Relaxed crystal structures

ScSiO2N (P63cm), relaxed in r2SCAN:
{"group": "P6_3cm", "cell": {"a": 5.49, "c": 11.168}, "sites": [["Sc", "2a", 0, 0, 0.262], ["Sc", "4b", "1/3", "2/3", 0.2093], ["Si", "6c", 0.3343, 0, -0.0188], ["O", "6c", 0.2989, 0, 0.1415], ["O", "6c", 0.6336, 0, 0.3235], ["N", "2a", 0, 0, 0.4598], ["N", "4b", "1/3", "2/3", 0.0002]]}

Sc2O2S (P-3m1), relaxed in r2SCAN:
{"group": "P-3m1", "cell": {"a": 3.531, "c": 6.257}, "sites": [["Sc", "2d", "1/3", "2/3", 0.2866], ["O", "2d", "1/3", "2/3", 0.6294], ["S", "1a", 0, 0, 0]]}

ScSiO2N (C2/m), relaxed in r2SCAN:
{"group": "C2/m", "cell": {"a": 12.765, "b": 3.065, "c": 5.501, "beta": 96.33}, "sites": [["Si", "4i", 0.0986, 0, 0.8219], ["Sc", "4i", 0.3666, 0, 0.6331], ["O", "4i", 0.1456, 0, 0.1111], ["N", "4i", 0.4615, 0, 0.2546], ["O", "4i", 0.8125, 0, 0.381]]}

ScAlO3 (Pna21), relaxed in r2SCAN:
{"group": "Pna2_1", "cell": {"a": 5.097, "b": 8.74, "c": 9.607}, "sites": [["Sc", "4a", 0.1827, 0.1463, 0.5807], ["Sc", "4a", 0.6613, 0.0349, 0.806], ["Al", "4a", 0.1595, 0.1568, 0.0126], ["Al", "4a", 0.8195, 0.1653, 0.3064], ["O", "4a", 0.9875, 0.3169, 0.4164], ["O", "4a", 0.4899, 0.4941, 0.4321], ["O", "4a", 0.671, 1.0145, 0.2043], ["O", "4a", 0.1447, 0.1657, 0.2001], ["O", "4a", 0.8349, 0.1705, 0.6738], ["O", "4a", 0.4832, 0.1807, 0.9537]]}
